Relaxed structures: P-3m1 AgScSe2(0001) on Fd-3m Ge(100)

6 cells of AgScSe2(0001) on 5 of Ge(100), with [2-1-10] along [011]; the film is strained by +3.0% and −0.9% in the plane and −0.6% along its normal. The learned potential PET-MAD placed the film on the substrate, for up to three pairs of terminations. DFT then relaxed up to 6 Å on each side of the interface, with the rest of the substrate held and the rest of the film rigid, and the same atoms of each slab alone.

The interface (24 Ag, 80 Ge, 10 H, 24 Sc and 48 Se atoms), relaxed in r2SCAN+rVV10:
186
Lattice="4.0008 0 0 0 20.004 0 0 0 64" pbc="T T F"
H 1.194 2.016 7.385
H 2.812 2.007 7.39
H 1.194 6.016 7.385
H 2.812 6.008 7.39
H 1.194 10.017 7.385
H 2.812 10.009 7.39
H 1.194 14.018 7.385
H 2.812 14.01 7.39
H 1.194 18.019 7.385
H 2.812 18.011 7.39
Ge 0.005 2.009 8.329
Ge 0.005 6.01 8.329
Ge 0.005 10.011 8.329
Ge 0.005 14.011 8.329
Ge 0.005 18.012 8.329
Ge 0.003 0.008 9.707
Ge 0.003 4.009 9.707
Ge 0.003 8.01 9.707
Ge 0.003 12.011 9.707
Ge 0.003 16.012 9.707
Ge 2.004 0.005 11.116
Ge 2.004 4.005 11.116
Ge 2.004 8.006 11.116
Ge 2.004 12.007 11.116
Ge 2.004 16.008 11.116
Ge 2.001 2.005 12.537
Ge 2.001 6.005 12.537
Ge 2.001 10.006 12.537
Ge 2.001 14.007 12.537
Ge 2.001 18.008 12.537
Ge 0 2 13.954
Ge 0 6.001 13.954
Ge 0 10.002 13.954
Ge 0 14.003 13.954
Ge 0 18.004 13.954
Ge 0 0 15.368
Ge 0 4.001 15.368
Ge 0 8.002 15.368
Ge 0 12.002 15.368
Ge 0 16.003 15.368
Ge 2 0 16.782
Ge 2 4.001 16.782
Ge 2 8.002 16.782
Ge 2 12.002 16.782
Ge 2 16.003 16.782
Ge 2 2 18.197
Ge 2 6.001 18.197
Ge 2 10.002 18.197
Ge 2 14.003 18.197
Ge 2 18.004 18.197
Ge 0 2 19.611
Ge 0 6.001 19.611
Ge 0 10.002 19.611
Ge 0 14.003 19.611
Ge 0 18.004 19.611
Ge 0 0 21.026
Ge 0 4.001 21.026
Ge 0 8.002 21.026
Ge 0 12.002 21.026
Ge 0 16.003 21.026
Ge 2 0 22.441
Ge 2 4.001 22.441
Ge 2 8.002 22.441
Ge 2 12.002 22.441
Ge 2 16.003 22.441
Ge 2 2 23.855
Ge 2 6.001 23.855
Ge 2 10.002 23.855
Ge 2 14.003 23.855
Ge 2 18.004 23.855
Ge 0 1.992 25.302
Ge 0 5.996 25.27
Ge 0 9.99 25.282
Ge 0 14.02 25.285
Ge 0 18.007 25.278
Ge 4 4.01 26.712
Ge 4 7.98 26.696
Ge 4 12.004 26.684
Ge 4 16.025 26.714
Ge 4 19.987 26.732
Ge 2 7.851 28.12
Ge 1.999 11.993 28.108
Ge 1.999 16.157 28.145
Ge 1.999 4.174 28.154
Ge 1.999 19.834 28.185
Ge 1.998 2.012 29.294
Ge 1.997 9.927 29.399
Ge 1.999 14.062 29.398
Ge 2 6.023 29.827
Ge 2.001 17.983 29.87
Ag 3.998 2.054 30.897
Ag 3.998 9.617 30.978
Ag 3.999 14.294 31.001
Se 1.998 1.911 32.618
Se 3.998 5.241 32.578
Se 1.997 8.617 32.592
Se 3.997 11.938 32.638
Se 1.998 15.285 32.582
Se 3.998 18.583 32.579
Sc 1.998 6.318 34.021
Sc 3.998 3.116 34.129
Sc 1.997 13.015 34.095
Sc 3.998 16.411 34.089
Sc 1.998 19.614 34.056
Sc 3.997 9.735 34.165
Se 3.998 0.804 35.568
Se 1.997 4.137 35.642
Se 3.997 7.453 35.585
Se 3.997 14.148 35.608
Se 1.996 17.449 35.636
Se 1.996 10.797 35.67
Ag 3.991 3.02 37.342
Ag 1.991 6.354 37.342
Ag 3.991 9.688 37.342
Ag 1.991 13.022 37.342
Ag 3.991 16.356 37.342
Ag 1.991 19.69 37.342
Se 1.99 1.92 39.091
Se 3.99 5.254 39.091
Se 1.99 8.588 39.091
Se 3.99 11.922 39.091
Se 1.99 15.256 39.091
Se 3.99 18.59 39.091
Sc 3.99 3.019 40.618
Sc 1.99 6.353 40.618
Sc 3.99 9.687 40.618
Sc 1.99 13.021 40.618
Sc 3.99 16.355 40.618
Sc 1.99 19.689 40.618
Se 3.99 0.785 42.146
Se 1.99 4.119 42.146
Se 3.99 7.453 42.146
Se 1.99 10.787 42.146
Se 3.99 14.121 42.146
Se 1.99 17.455 42.146
Ag 3.991 3.02 43.895
Ag 1.991 6.354 43.895
Ag 3.991 9.688 43.895
Ag 1.991 13.022 43.895
Ag 3.991 16.356 43.895
Ag 1.991 19.69 43.895
Se 1.99 1.92 45.644
Se 3.99 5.254 45.644
Se 1.99 8.588 45.644
Se 3.99 11.922 45.644
Se 1.99 15.256 45.644
Se 3.99 18.59 45.644
Sc 3.99 3.019 47.171
Sc 1.99 6.353 47.171
Sc 3.99 9.687 47.171
Sc 1.99 13.021 47.171
Sc 3.99 16.355 47.171
Sc 1.99 19.689 47.171
Se 3.99 0.785 48.699
Se 1.99 4.119 48.699
Se 3.99 7.453 48.699
Se 1.99 10.787 48.699
Se 3.99 14.121 48.699
Se 1.99 17.455 48.699
Ag 3.991 3.02 50.447
Ag 1.991 6.354 50.447
Ag 3.991 9.688 50.447
Ag 1.991 13.022 50.447
Ag 3.991 16.356 50.447
Ag 1.991 19.69 50.447
Se 1.991 1.905 52.238
Se 3.99 5.233 52.162
Se 1.991 8.573 52.238
Se 3.99 11.901 52.162
Se 1.991 15.241 52.238
Se 3.99 18.57 52.162
Sc 1.987 6.282 53.651
Sc 1.987 12.95 53.651
Sc 1.987 19.618 53.651
Sc 3.989 3.044 53.761
Sc 3.989 9.712 53.761
Sc 3.989 16.38 53.761
Se 1.99 4.051 55.235
Se 1.99 10.719 55.235
Se 1.99 17.387 55.235
Se 3.991 0.799 55.25
Se 3.991 7.467 55.25
Se 3.991 14.135 55.25
Ag 1.993 6.339 56.54
Ag 1.993 13.007 56.54
Ag 1.993 19.675 56.54

The strained slab of P-3m1 AgScSe2(0001) alone (24 Ag, 24 Sc and 48 Se atoms), relaxed in r2SCAN+rVV10:
96
Lattice="4.0008 0 0 0 20.004 0 0 0 38.4" pbc="T T F"
Ag 3.982 3.036 6.552
Ag 3.982 9.705 6.552
Ag 3.983 16.372 6.552
Se 1.982 1.902 7.849
Se 1.982 8.57 7.848
Se 1.983 15.238 7.849
Se 3.983 5.306 7.867
Se 3.984 11.975 7.868
Se 3.983 18.642 7.868
Sc 1.982 6.328 9.33
Sc 1.983 12.996 9.331
Sc 1.982 19.664 9.331
Sc 3.983 3.075 9.454
Sc 3.984 9.743 9.454
Sc 3.982 16.411 9.454
Se 3.982 0.786 10.875
Se 1.982 4.13 10.944
Se 3.982 7.453 10.874
Se 1.983 10.797 10.944
Se 3.983 14.121 10.875
Se 1.982 17.466 10.944
Ag 3.978 3.002 12.649
Ag 1.978 6.336 12.649
Ag 3.978 9.67 12.649
Ag 1.978 13.004 12.649
Ag 3.978 16.338 12.649
Ag 1.978 19.672 12.649
Se 1.977 1.902 14.399
Se 3.977 5.236 14.399
Se 1.977 8.57 14.399
Se 3.977 11.904 14.399
Se 1.977 15.238 14.399
Se 3.977 18.572 14.399
Sc 3.977 3.001 15.925
Sc 1.976 6.335 15.925
Sc 3.977 9.669 15.925
Sc 1.976 13.003 15.925
Sc 3.977 16.337 15.925
Sc 1.976 19.671 15.925
Se 3.977 0.767 17.454
Se 1.976 4.101 17.454
Se 3.977 7.435 17.454
Se 1.976 10.769 17.454
Se 3.977 14.103 17.454
Se 1.976 17.437 17.454
Ag 3.978 3.002 19.202
Ag 1.978 6.336 19.202
Ag 3.978 9.67 19.202
Ag 1.978 13.004 19.202
Ag 3.978 16.338 19.202
Ag 1.978 19.672 19.202
Se 1.977 1.902 20.951
Se 3.977 5.236 20.951
Se 1.977 8.57 20.951
Se 3.977 11.904 20.951
Se 1.977 15.238 20.951
Se 3.977 18.572 20.951
Sc 3.977 3.001 22.478
Sc 1.976 6.335 22.478
Sc 3.977 9.669 22.478
Sc 1.976 13.003 22.478
Sc 3.977 16.337 22.478
Sc 1.976 19.671 22.478
Se 3.977 0.767 24.007
Se 1.976 4.101 24.007
Se 3.977 7.435 24.007
Se 1.976 10.769 24.007
Se 3.977 14.103 24.007
Se 1.976 17.437 24.007
Ag 3.978 3.002 25.755
Ag 1.978 6.336 25.755
Ag 3.978 9.67 25.755
Ag 1.978 13.004 25.755
Ag 3.978 16.338 25.755
Ag 1.978 19.672 25.755
Se 1.978 1.887 27.545
Se 3.977 5.215 27.469
Se 1.978 8.555 27.545
Se 3.977 11.883 27.469
Se 1.978 15.223 27.545
Se 3.977 18.552 27.469
Sc 1.974 6.264 28.959
Sc 1.974 12.932 28.959
Sc 1.974 19.6 28.959
Sc 3.976 3.026 29.069
Sc 3.976 9.694 29.069
Sc 3.976 16.363 29.069
Se 1.976 4.033 30.542
Se 1.976 10.701 30.542
Se 1.976 17.369 30.542
Se 3.978 0.781 30.558
Se 3.978 7.449 30.558
Se 3.978 14.117 30.558
Ag 1.979 6.321 31.848
Ag 1.979 12.989 31.848
Ag 1.979 19.657 31.848
